Relaxed structures: ZnTe/MgSe on Zn0.5625Cd0.4375Se(001)

Each layer is strained to the substrate's lattice, and an alloy is one quasirandom cell.

Bulk MgSe, strained in its (001) plane (MgSe), relaxed in r2SCAN+rVV10:
{"group": "I-4m2", "cell": {"a": 4.138, "c": 6.045}, "sites": [["Mg", "2d", 0, 0.5, 0.75], ["Se", "2b", 0, 0, 0.5]]}

A superlattice of the two layers (6 Mg, 6 Se, 6 Te and 6 Zn atoms), relaxed in r2SCAN:
24
Lattice="4.138 0 0 0 4.138 0 0 0 37.1902" pbc="T T T"
Zn 0 0 0.778
Te 2.069 0 2.366
Zn 2.069 2.069 3.952
Te 0 2.069 5.54
Zn 0 0 7.129
Te 2.069 0 8.714
Zn 2.069 2.069 10.301
Te 0 2.069 11.886
Zn 0 0 13.472
Te 2.069 0 15.058
Zn 2.069 2.069 16.645
Te 0 2.069 18.231
Mg 0 0 20.015
Se 2.069 0 21.525
Mg 2.069 2.069 23.034
Se 0 2.069 24.54
Mg 0 0 26.048
Se 2.069 0 27.555
Mg 2.069 2.069 29.064
Se 0 2.069 30.571
Mg 0 0 32.08
Se 2.069 0 33.586
Mg 2.069 2.069 35.093
Se 0 2.069 36.598
